Relaxed structures from a DFT study of these cases:
- N on O's site with added H near the interface of amorphous Al2O3 on amorphous InGaZn4O7
- N on O's site near the interface of amorphous Al2O3 on amorphous InGaZn4O7

They can include metastable forms and reference structures, such as a clean host or a free molecule. Learned potentials proposed many of the starting structures, and made any amorphous part.

A periodic cell (Al52Ga11HIn11NO154Zn44, charge +1, net moment 1 μB), relaxed in r2SCAN:
274
Lattice="11 0 0 0 11 0 0 0 25.5228" pbc="T T T"
O 2.166 0.317 0.005
Al 3.605 1.351 0.039
Zn 3.545 4.392 0.038
Zn 0.538 1.325 0.177
O 5.496 3.895 0.158
O 8.552 7.761 0.169
Al 10.667 4.582 0.346
Zn 2.249 6.951 0.35
Zn 10.507 7.911 0.447
Zn 5.074 8.644 0.371
Ga 6.633 0.505 0.5
O 6.991 9.737 0.577
In 7.55 5.832 0.659
O 3.19 8.828 0.784
Zn 8.612 2.312 1.401
O 2.968 5.593 1.445
O 5.992 7.213 1.426
O 3.942 1.878 1.695
O 10.416 1.562 1.821
O 6.854 1.384 2.108
O 7.744 3.977 2.055
O 10.822 4.475 2.144
O 0.84 7.613 2.102
In 7.736 8.467 2.118
In 5.677 3.199 2.238
Zn 4.444 6.521 2.36
Zn 1.32 5.721 2.577
O 8.638 6.605 2.567
Zn 2.354 8.881 2.617
Zn 10.742 10.896 2.763
O 9.539 9.392 2.918
Ga 3.048 0.95 3.04
O 1.68 10.666 3.049
Zn 0.333 2.774 3.147
O 4.868 4.873 3.308
In 8.953 4.808 3.606
Zn 10.47 7.717 3.559
O 3.793 7.902 3.62
O 6.956 9.636 3.645
Zn 6.316 0.61 3.812
O 2.148 2.426 3.795
O 4.407 10.964 3.789
O 5.363 2.482 4.385
O 1.943 5.466 4.437
Zn 5.241 8.997 4.402
In 3.404 3.866 4.63
Ga 8.664 10.074 4.563
O 10.214 3.345 4.721
O 10.321 0.177 4.777
Zn 5.732 5.801 4.778
O 0.935 8.371 4.866
O 9.966 6.256 4.982
Zn 2.607 7.296 5.081
O 7.538 4.998 5.231
Zn 1.068 10.326 5.188
O 7.714 0.512 5.349
O 6.381 7.411 5.512
O 8.97 8.623 5.643
Zn 4.344 0.612 5.65
Zn 9.53 1.65 5.834
In 0.382 4.835 5.762
Ga 8.162 6.848 5.828
O 2.495 0.295 6.146
In 6.326 3.291 6.107
O 4.627 4.711 6.081
O 5.09 9.819 6.18
In 10.771 7.978 6.633
O 1.848 3.588 6.666
O 3.349 7.76 6.807
Zn 6.673 10.833 6.866
Zn 1.546 1.665 7.006
O 8.181 2.61 6.989
O 5.459 1.514 7.061
Zn 5.407 8.181 7.175
H 8.513 3.503 7.282
Zn 2.915 9.646 7.339
O 0.747 6.193 7.395
O 0.857 9.54 7.418
O 10.71 1.521 7.597
N 8.897 7.136 7.639
Zn 4.767 5.218 7.956
O 6.334 4.119 8.184
Zn 2.457 6.849 8.222
O 6.787 9.727 8.426
Ga 2.098 3.87 8.506
O 9.079 4.569 8.453
O 5.708 6.827 8.497
Zn 4.266 1.187 8.559
Zn 0.118 10.841 8.598
Zn 7.471 5.685 8.738
Zn 6.967 2.438 8.806
Zn 10.078 2.897 8.791
O 2.604 2.128 8.873
Zn 10.433 5.824 8.883
O 3.894 10.315 8.905
O 3.223 5.156 9.127
In 8.335 8.58 9.143
O 0.559 4.033 9.506
O 9.563 10.188 9.653
O 5.725 1.42 9.931
O 2.433 7.729 9.878
O 8.61 2.178 10.03
Zn 5.729 10.265 10.064
O 1.209 10.984 10.225
O 10.523 7.052 10.348
O 7.601 7.028 10.367
Zn 5.585 7.285 10.371
In 2.896 9.632 10.664
Ga 8.622 0.422 10.753
In 2.149 1.719 10.966
Ga 1.17 7.27 11.099
Zn 3.513 5.12 11.211
O 4.832 8.861 11.227
O 7.242 10.421 11.313
Ga 5.365 2.436 11.412
Ga 8.35 3.483 11.389
O 6.58 3.869 11.355
Zn 0.444 4.423 11.444
Zn 10.828 10.002 11.384
O 3.696 3.196 11.504
O 9.543 4.817 11.7
Zn 8.999 6.983 11.719
O 3.514 0.34 11.802
O 4.98 6.164 11.919
O 1.241 8.848 12.039
O 9.867 0.517 12.077
O 1.757 5.762 12.069
O 0.76 2.674 12.197
O 9.428 8.709 12.603
Zn 6.457 5.308 12.785
O 8.419 2.501 12.982
Zn 4.759 7.871 12.966
Zn 7.757 9.628 13.004
O 5.617 1.602 13.14
Ga 10.226 1.98 13.174
Al 4.112 0.507 13.426
O 8.04 6.244 13.541
Zn 9.693 5.287 13.726
Zn 0.033 8.601 13.668
O 3.033 7.52 13.858
Al 2.02 6.061 14.017
Zn 4.309 3.247 14.091
O 6.397 8.348 14.068
Ga 7.045 2.356 14.197
Zn 1.606 2.656 14.16
O 2.732 4.408 14.219
O 0.203 6.663 14.153
O 3.208 1.629 14.329
O 6.195 4.063 14.327
O 4.246 9.954 14.324
O 0.228 1.214 14.436
O 10.475 3.703 14.355
O 7.221 10.684 14.592
O 1.254 9.601 14.843
Al 7.606 7.309 14.937
Al 2.875 8.89 14.946
Al 5.814 9.768 15.245
Al 0.376 10.966 15.58
O 7.787 1.882 15.813
O 9.106 7.79 15.798
O 1.771 5.998 15.926
Al 8.133 0.173 16.004
O 4.325 5.692 15.993
Al 0.134 6.725 16
O 9.709 10.396 15.953
Al 10.738 3.76 16.086
Al 2.931 4.451 16.134
Al 5.887 4.784 16.056
O 1.474 3.244 16.234
O 4.603 3.244 16.152
O 6.805 6.385 16.175
O 5.332 0.155 16.545
O 10.089 5.402 16.543
O 3.197 8.386 16.592
O 6.419 8.908 16.681
O 7.383 4.166 16.984
Al 9.732 8.942 16.974
O 0.888 0.524 17.083
Al 4.835 1.779 17.11
O 0.336 8.177 17.059
O 9.838 2.867 17.24
Al 3.531 6.492 17.416
Al 1.608 1.993 17.524
Al 8.564 5.352 17.538
Al 7.946 2.543 17.552
O 7.734 0.01 17.741
Al 6.428 7.453 17.774
Al 1.923 8.635 17.833
O 3.277 1.53 17.928
O 3.04 4.732 17.911
Al 6.079 10.244 17.98
O 6.158 2.335 18.21
O 5.049 6.519 18.416
O 7.8 6.607 18.533
O 2.435 7.187 18.631
O 9.472 9.419 18.664
O 2.221 10.026 18.833
O 1.088 2.941 18.913
O 8.78 1.904 19.104
Al 10.199 3.069 19.103
O 9.174 4.574 19.091
O 5.945 8.805 19.052
Al 8.937 0.138 19.247
Al 3.322 0.34 19.246
O 5.085 0.134 19.319
Al 2.496 4.186 19.474
Al 5.732 3.1 19.724
O 3.931 3.111 20.092
O 6.458 4.693 20.052
O 1.126 5.291 20.068
Al 8.18 5.62 20.149
Al 5.19 5.928 20.08
O 0.723 8.403 20.134
Al 9.995 8.498 20.063
O 10.665 0.248 20.257
Al 2.018 6.956 20.336
Al 1.177 10.137 20.416
O 9.323 6.991 20.465
O 3.564 5.582 20.631
Al 5.023 8.646 20.565
O 7.742 10.797 20.554
O 2.435 0.424 20.784
Al 6.095 0.348 20.865
O 10.53 3.026 20.94
O 3.294 8.339 20.979
O 5.889 2.071 21.15
O 5.846 7.162 21.183
Al 0.562 4.361 21.426
O 9.514 9.185 21.643
Al 10.732 1.425 21.668
O 5.282 9.986 21.657
Al 4.233 2.636 21.843
O 2.182 3.756 22.047
O 8.362 5.545 22.025
O 1.82 6.636 22.142
Al 9.015 7.294 22.191
Al 8.393 10.479 22.226
O 0.944 10.061 22.355
O 9.219 1.127 22.515
Al 3.276 5.338 22.509
Al 2.338 0.316 22.578
O 3.946 1.149 22.769
O 4.702 4.088 22.808
Al 2.959 8.073 22.751
O 1.051 1.609 22.942
O 6.823 0.322 22.993
O 10.779 4.806 22.97
O 7.62 7.943 23.003
Al 5.962 7.224 23.082
O 4.198 6.833 23.16
Al 8.944 4.578 23.343
O 10.422 7.49 23.279
O 7.539 3.38 23.396
Al 10.605 9.308 23.374
Al 5.056 10.568 23.384
Al 7.885 1.66 23.543
O 3.244 9.848 23.494
Al 0.803 6.356 23.662
Al 1.627 3.264 23.774
O 8.955 9.95 23.894
Al 6.027 4.222 23.992
O 2.267 5.094 24.093
O 5.743 8.872 24.092
O 6.523 5.885 24.209
O 1.921 7.867 24.227
Al 7.69 8.893 24.553
O 3.006 2.736 24.753
Al 2.108 9.569 25.017
O 5.034 0.416 25.084
O 0.382 3.162 25.112
O 9.059 4.736 25.128
O 0.285 9.546 25.089
O 8.008 1.476 25.271
O 0.333 6.149 25.437

A periodic cell (Al52Ga11HIn11NO154Zn44, charge +2), relaxed in r2SCAN:
274
Lattice="11 0 0 0 11 0 0 0 25.5228" pbc="T T T"
O 2.175 0.308 0.037
Al 3.61 1.346 0.045
Zn 3.558 4.378 0.036
Zn 0.542 1.317 0.175
O 5.505 3.888 0.16
O 8.562 7.762 0.181
Al 10.677 4.581 0.347
Zn 2.298 6.919 0.306
Zn 10.526 7.906 0.434
Zn 5.088 8.647 0.377
Ga 6.641 0.509 0.5
O 6.999 9.739 0.591
In 7.559 5.837 0.65
O 3.201 8.811 0.784
Zn 8.619 2.323 1.399
O 2.987 5.587 1.447
O 6.012 7.213 1.443
O 3.949 1.879 1.703
O 10.418 1.559 1.829
O 6.86 1.388 2.115
O 7.748 3.99 2.06
O 10.829 4.479 2.148
O 0.839 7.616 2.108
In 7.75 8.471 2.126
In 5.683 3.2 2.235
Zn 4.459 6.515 2.361
Zn 1.332 5.731 2.56
O 8.681 6.627 2.597
Zn 2.356 8.869 2.603
Zn 10.735 10.899 2.773
Ga 3.045 0.947 3.035
O 9.539 9.393 2.965
Zn 0.336 2.78 3.141
O 1.681 10.657 3.064
O 4.887 4.871 3.321
Zn 10.466 7.691 3.54
In 8.954 4.815 3.612
O 3.801 7.895 3.626
O 6.964 9.622 3.674
Zn 6.325 0.595 3.803
O 2.146 2.42 3.801
O 4.408 10.958 3.79
O 5.341 2.463 4.407
O 1.95 5.476 4.432
Zn 5.237 8.994 4.399
In 3.404 3.869 4.618
Ga 8.671 10.069 4.597
O 10.213 3.354 4.724
O 10.326 0.173 4.803
Zn 5.727 5.819 4.798
O 0.943 8.369 4.872
O 9.959 6.275 5.021
Zn 2.62 7.302 5.09
O 7.535 5.004 5.242
Zn 1.094 10.329 5.157
O 7.715 0.517 5.36
Zn 4.349 0.646 5.635
O 6.382 7.416 5.562
O 8.953 8.637 5.735
Zn 9.531 1.658 5.832
In 0.393 4.843 5.752
Ga 8.163 6.838 5.863
O 2.503 0.297 6.149
In 6.32 3.295 6.103
O 4.621 4.71 6.082
O 5.079 9.837 6.171
In 10.783 7.979 6.626
O 1.845 3.591 6.664
O 3.379 7.775 6.823
Zn 6.666 10.848 6.867
Zn 1.542 1.67 6.993
O 8.176 2.612 6.993
O 5.455 1.52 7.078
Zn 5.424 8.234 7.213
H 8.504 3.507 7.274
Zn 2.904 9.659 7.347
O 0.752 6.204 7.388
O 0.87 9.523 7.444
O 10.71 1.525 7.599
N 8.895 7.078 7.692
Zn 4.744 5.215 7.951
O 6.332 4.144 8.182
Zn 2.452 6.857 8.222
O 6.718 9.65 8.382
Ga 2.077 3.877 8.505
O 9.047 4.561 8.488
O 5.704 6.821 8.488
Zn 4.247 1.204 8.57
Zn 0.12 10.841 8.595
Zn 7.47 5.713 8.684
Zn 6.952 2.464 8.817
Zn 10.076 2.886 8.794
Zn 10.375 5.873 8.843
O 2.578 2.132 8.879
O 3.889 10.322 8.915
O 3.21 5.157 9.126
In 8.33 8.586 9.141
O 0.518 4.074 9.47
O 9.54 10.21 9.618
O 5.724 1.419 9.93
O 2.428 7.729 9.88
O 8.605 2.193 10.022
Zn 5.706 10.259 10.056
O 1.196 10.978 10.232
O 10.507 7.064 10.338
O 7.587 7.037 10.364
Zn 5.584 7.271 10.375
Ga 8.613 0.432 10.736
In 2.881 9.625 10.674
In 2.144 1.711 10.977
Ga 1.156 7.267 11.091
Zn 3.502 5.114 11.219
O 4.829 8.851 11.217
O 6.567 3.869 11.348
O 7.245 10.387 11.263
Ga 5.358 2.433 11.417
Ga 8.339 3.495 11.391
Zn 0.425 4.427 11.422
Zn 10.81 10 11.386
O 3.687 3.189 11.49
O 9.531 4.828 11.697
Zn 8.984 6.98 11.718
O 3.516 0.33 11.798
O 4.972 6.162 11.916
O 1.227 8.844 12.034
O 9.844 0.515 12.069
O 1.743 5.758 12.056
O 0.738 2.677 12.174
O 9.424 8.719 12.583
Zn 6.449 5.304 12.789
O 8.41 2.501 12.974
Zn 4.757 7.867 12.969
Zn 7.744 9.629 12.99
O 5.616 1.592 13.136
Ga 10.216 1.98 13.168
Al 4.108 0.502 13.427
O 8.035 6.247 13.533
Zn 9.685 5.281 13.728
Zn 0.022 8.599 13.668
O 3.027 7.515 13.849
Al 2.006 6.058 14.007
Zn 4.305 3.244 14.104
O 0.19 6.663 14.139
O 6.398 8.353 14.056
Ga 7.041 2.35 14.197
Zn 1.597 2.661 14.152
O 2.727 4.408 14.207
O 3.199 1.631 14.313
O 6.19 4.058 14.325
O 4.242 9.948 14.323
O 0.235 1.199 14.411
O 10.471 3.693 14.35
O 7.22 10.688 14.578
O 1.251 9.593 14.841
Al 7.602 7.311 14.935
Al 2.872 8.88 14.946
Al 5.815 9.772 15.243
Al 0.373 10.961 15.568
O 7.791 1.882 15.808
O 9.111 7.785 15.787
O 1.752 5.991 15.908
O 9.708 10.391 15.945
Al 8.132 0.171 15.998
O 4.317 5.689 15.993
Al 0.117 6.727 15.989
Al 10.735 3.758 16.083
Al 2.913 4.46 16.125
Al 5.885 4.78 16.058
O 1.471 3.243 16.227
O 4.602 3.244 16.154
O 6.783 6.389 16.162
O 5.336 0.154 16.54
O 10.084 5.397 16.534
O 3.193 8.372 16.591
O 6.436 8.91 16.672
O 7.386 4.167 16.981
Al 9.727 8.939 16.973
O 0.878 0.535 17.073
Al 4.838 1.778 17.111
O 0.331 8.173 17.055
O 9.839 2.866 17.241
Al 3.54 6.499 17.421
Al 1.611 1.999 17.523
Al 8.577 5.338 17.547
Al 7.947 2.537 17.551
O 7.737 0.016 17.738
Al 6.433 7.451 17.768
Al 1.916 8.626 17.833
O 3.277 1.525 17.922
O 3.029 4.74 17.904
Al 6.085 10.244 17.977
O 6.161 2.336 18.209
O 5.057 6.51 18.413
O 7.809 6.604 18.52
O 2.44 7.186 18.634
O 9.471 9.421 18.662
O 2.21 10.032 18.815
O 1.093 2.944 18.912
O 5.943 8.801 19.043
O 8.781 1.905 19.106
Al 10.203 3.066 19.108
O 9.183 4.574 19.097
Al 8.939 0.139 19.248
Al 3.324 0.335 19.241
O 5.087 0.131 19.315
Al 2.502 4.188 19.478
Al 5.74 3.101 19.725
O 3.937 3.115 20.088
O 6.467 4.694 20.053
O 1.131 5.29 20.071
Al 5.198 5.929 20.083
O 0.724 8.402 20.127
Al 9.994 8.501 20.063
Al 8.184 5.619 20.152
O 10.668 0.248 20.256
Al 2.019 6.956 20.338
Al 1.175 10.137 20.414
O 9.316 6.996 20.464
O 3.57 5.582 20.631
Al 5.028 8.647 20.564
O 7.744 10.795 20.555
O 2.441 0.417 20.778
Al 6.097 0.348 20.863
O 10.538 3.023 20.943
O 3.297 8.343 20.975
O 5.893 2.071 21.149
O 5.852 7.165 21.184
Al 0.57 4.358 21.428
O 9.519 9.185 21.647
Al 10.737 1.421 21.671
O 5.287 9.986 21.657
Al 4.237 2.637 21.843
O 8.372 5.543 22.029
O 2.19 3.756 22.052
O 1.825 6.636 22.143
Al 9.018 7.295 22.193
Al 8.395 10.479 22.228
O 0.951 10.057 22.35
O 9.224 1.125 22.518
Al 3.284 5.34 22.51
Al 2.346 0.313 22.573
Al 2.962 8.079 22.748
O 3.952 1.148 22.768
O 4.709 4.089 22.809
O 1.058 1.604 22.945
O 6.827 0.322 22.999
O 10.79 4.802 22.975
O 7.625 7.94 23.011
Al 5.966 7.228 23.084
O 4.202 6.84 23.161
Al 8.954 4.575 23.344
O 10.424 7.489 23.284
O 7.548 3.38 23.4
Al 10.61 9.31 23.371
Al 5.063 10.571 23.386
Al 7.892 1.66 23.546
O 3.249 9.852 23.5
Al 0.805 6.355 23.658
Al 1.632 3.258 23.776
O 8.959 9.95 23.898
Al 6.035 4.22 23.991
O 2.281 5.096 24.099
O 5.752 8.876 24.1
O 6.522 5.886 24.215
O 1.923 7.871 24.223
Al 7.697 8.894 24.558
O 3.009 2.727 24.757
Al 2.115 9.567 25.022
O 5.041 0.415 25.09
O 0.388 3.156 25.117
O 9.068 4.737 25.131
O 0.291 9.55 25.089
O 8.016 1.48 25.276
O 0.35 6.146 25.441

A periodic cell (Al52Ga11HIn11NO154Zn44), relaxed in r2SCAN:
274
Lattice="11 0 0 0 11 0 0 0 25.5228" pbc="T T T"
Al 3.613 1.354 0.031
Zn 3.552 4.401 0.038
Zn 0.545 1.332 0.17
O 5.504 3.895 0.153
O 8.563 7.764 0.157
Al 10.669 4.588 0.339
Zn 2.244 6.965 0.354
Zn 5.076 8.642 0.359
Ga 6.637 0.5 0.502
Zn 10.511 7.921 0.472
O 6.997 9.732 0.563
In 7.555 5.83 0.662
O 3.193 8.838 0.774
Zn 8.622 2.289 1.414
O 2.972 5.604 1.435
O 5.983 7.219 1.411
O 3.955 1.858 1.691
O 10.428 1.545 1.808
O 6.866 1.359 2.113
O 7.764 3.954 2.054
O 10.835 4.472 2.131
O 0.844 7.616 2.111
In 7.742 8.463 2.109
In 5.701 3.19 2.232
Zn 4.447 6.524 2.365
O 8.592 6.575 2.532
Zn 1.321 5.723 2.573
Zn 2.369 8.883 2.619
Zn 10.761 10.874 2.754
O 9.549 9.374 2.89
Ga 3.054 0.938 3.044
O 1.69 10.658 3.023
Zn 0.336 2.768 3.128
O 4.878 4.872 3.286
In 8.942 4.814 3.62
Zn 10.48 7.725 3.6
O 3.797 7.905 3.623
O 6.96 9.644 3.627
Zn 6.301 0.622 3.844
O 2.152 2.419 3.776
O 4.399 10.968 3.828
O 5.414 2.499 4.336
O 1.981 5.461 4.414
Zn 5.288 8.945 4.414
In 3.421 3.844 4.607
Ga 8.66 10.055 4.555
O 10.22 3.322 4.702
O 10.316 0.155 4.752
Zn 5.748 5.757 4.778
O 10.003 6.22 4.941
O 0.914 8.335 4.917
Zn 2.606 7.302 5.085
O 7.548 4.98 5.257
Zn 1 10.265 5.26
O 7.729 0.503 5.37
O 6.341 7.381 5.521
O 8.965 8.585 5.593
Zn 4.285 0.474 5.715
In 0.422 4.812 5.715
Zn 9.55 1.633 5.809
Ga 8.116 6.861 5.921
In 6.304 3.242 6.108
O 4.613 4.687 6.07
O 2.437 0.21 6.198
O 5.161 9.772 6.178
O 1.855 3.54 6.635
In 10.69 7.878 6.674
O 3.293 7.763 6.831
Zn 6.694 10.815 6.897
O 5.426 1.475 7.015
Zn 1.545 1.63 7.05
O 8.249 2.665 6.966
H 8.506 3.592 7.088
Zn 5.333 8.16 7.203
O 0.703 6.097 7.408
O 0.737 9.489 7.444
Zn 2.767 9.59 7.459
O 10.692 1.481 7.589
N 8.872 6.888 7.703
Zn 4.751 5.192 7.952
O 6.343 4.113 8.116
Zn 2.396 6.793 8.22
Ga 2.055 3.861 8.48
O 5.65 6.816 8.517
O 6.82 9.743 8.472
Zn 4.278 1.179 8.562
Zn 0.038 10.809 8.641
Zn 10.012 2.79 8.826
Zn 7.44 5.713 8.762
O 2.604 2.126 8.863
Zn 7.017 2.514 8.887
Zn 10.236 5.761 8.872
O 3.873 10.306 8.901
In 8.374 8.501 9.044
O 3.198 5.128 9.115
O 8.849 4.376 9.306
O 0.503 3.994 9.45
O 9.533 10.113 9.725
O 2.413 7.751 9.836
O 5.715 1.441 9.912
O 8.584 2.007 10.039
Zn 5.742 10.251 10.088
O 1.191 10.991 10.229
O 10.521 7.061 10.292
O 7.572 7.097 10.414
Zn 5.585 7.3 10.391
In 2.884 9.633 10.682
Ga 8.573 0.346 10.832
In 2.16 1.726 10.959
Ga 8.444 3.676 11.112
Ga 1.152 7.269 11.055
Zn 3.517 5.12 11.209
O 4.799 8.859 11.239
O 6.617 3.897 11.307
Ga 5.412 2.469 11.398
Zn 0.442 4.454 11.398
Zn 10.819 9.987 11.402
O 7.151 10.444 11.427
O 3.72 3.2 11.508
Zn 9.028 6.975 11.702
O 3.514 0.346 11.797
O 9.616 4.932 11.831
O 4.98 6.156 11.929
O 1.24 8.83 12.03
O 0.742 2.69 12.15
O 1.768 5.782 12.053
O 9.829 0.452 12.157
O 9.43 8.67 12.638
Zn 6.505 5.314 12.746
O 8.459 2.633 12.856
Zn 4.762 7.857 12.969
Zn 7.76 9.574 13.03
O 5.641 1.643 13.131
Ga 10.203 2.004 13.122
Al 4.132 0.541 13.41
O 8.022 6.249 13.594
Zn 0.043 8.592 13.676
Zn 9.682 5.302 13.781
O 3.039 7.542 13.869
Zn 4.323 3.268 14.05
Al 2.035 6.081 14.015
Ga 7.126 2.432 14.104
Zn 1.588 2.697 14.135
O 6.36 8.333 14.098
O 2.74 4.433 14.223
O 0.243 6.676 14.209
O 3.201 1.666 14.288
O 6.203 4.087 14.312
O 4.245 9.993 14.32
O 0.217 1.26 14.41
O 10.521 3.734 14.377
O 7.225 10.649 14.602
O 1.259 9.633 14.821
Al 2.879 8.929 14.932
Al 7.589 7.319 14.96
Al 5.803 9.773 15.247
Al 0.384 0.005 15.543
O 7.814 1.904 15.751
O 9.064 7.829 15.828
O 9.729 10.428 15.944
Al 8.147 0.195 15.967
Al 5.907 4.786 16.038
O 4.357 5.702 15.998
O 1.838 6.023 15.976
Al 0.197 6.72 16.039
O 4.6 3.254 16.135
Al 10.758 3.775 16.097
Al 2.972 4.442 16.134
O 1.495 3.265 16.245
O 6.837 6.381 16.223
O 5.33 0.169 16.543
O 10.111 5.425 16.571
O 3.2 8.428 16.582
O 6.378 8.911 16.694
O 7.4 4.162 16.966
Al 9.743 8.972 16.958
O 0.918 0.536 17.052
Al 4.838 1.792 17.09
O 0.345 8.201 17.055
O 9.855 2.865 17.235
Al 3.513 6.501 17.393
Al 1.618 2.006 17.518
Al 7.962 2.54 17.518
Al 8.544 5.388 17.519
O 7.742 0.034 17.712
Al 6.422 7.47 17.789
Al 1.935 8.666 17.82
O 3.288 1.548 17.928
O 3.072 4.732 17.92
Al 6.084 10.259 17.97
O 6.165 2.343 18.191
O 5.025 6.565 18.425
O 7.784 6.615 18.561
O 2.424 7.206 18.616
O 9.481 9.438 18.657
O 2.224 10.047 18.836
O 1.093 2.945 18.915
O 8.781 1.916 19.094
Al 10.197 3.085 19.093
O 9.171 4.588 19.074
O 5.981 8.833 19.071
Al 8.941 0.152 19.231
Al 3.329 0.359 19.246
O 5.09 0.147 19.317
Al 2.505 4.191 19.474
Al 5.738 3.102 19.707
O 6.452 4.697 20.041
O 3.937 3.108 20.095
O 1.13 5.303 20.057
Al 8.184 5.629 20.139
Al 5.188 5.936 20.069
O 0.728 8.419 20.139
Al 10.001 8.508 20.053
O 10.674 0.264 20.254
Al 2.02 6.969 20.324
Al 1.181 10.153 20.416
O 9.346 6.993 20.459
O 7.753 10.813 20.545
O 3.565 5.583 20.627
Al 5.036 8.65 20.561
O 2.444 0.433 20.788
Al 6.104 0.352 20.855
O 10.526 3.044 20.934
O 3.305 8.342 20.971
O 5.905 2.077 21.139
O 5.85 7.163 21.18
Al 0.561 4.379 21.417
O 9.514 9.193 21.632
Al 10.738 1.443 21.661
O 5.291 9.993 21.651
Al 4.257 2.636 21.838
O 2.176 3.772 22.04
O 8.361 5.554 22.014
O 1.825 6.645 22.134
Al 9.024 7.303 22.18
Al 8.403 10.491 22.217
O 0.946 10.075 22.358
O 9.228 1.139 22.514
Al 3.276 5.342 22.501
Al 2.344 0.326 22.581
Al 2.967 8.076 22.743
O 3.957 1.156 22.769
O 4.707 4.09 22.805
O 1.058 1.623 22.933
O 6.832 0.328 22.984
O 10.777 4.824 22.96
O 7.627 7.945 22.995
Al 5.968 7.225 23.075
O 4.204 6.833 23.155
Al 8.944 4.591 23.335
O 10.428 7.5 23.268
O 7.543 3.385 23.39
Al 10.612 9.314 23.375
Al 5.065 10.569 23.378
Al 7.892 1.666 23.543
O 3.253 9.85 23.482
Al 0.807 6.367 23.657
Al 1.636 3.273 23.768
O 8.961 9.957 23.885
Al 6.032 4.226 23.989
O 2.27 5.101 24.087
O 5.747 8.874 24.08
O 6.529 5.887 24.203
O 1.928 7.872 24.219
Al 7.7 8.894 24.546
O 3.013 2.745 24.754
Al 2.112 9.573 25.006
O 5.042 0.417 25.075
O 0.385 3.169 25.099
O 9.063 4.744 25.117
O 0.29 9.546 25.089
O 8.008 1.478 25.269
O 0.335 6.159 25.432
O 2.17 0.326 25.489
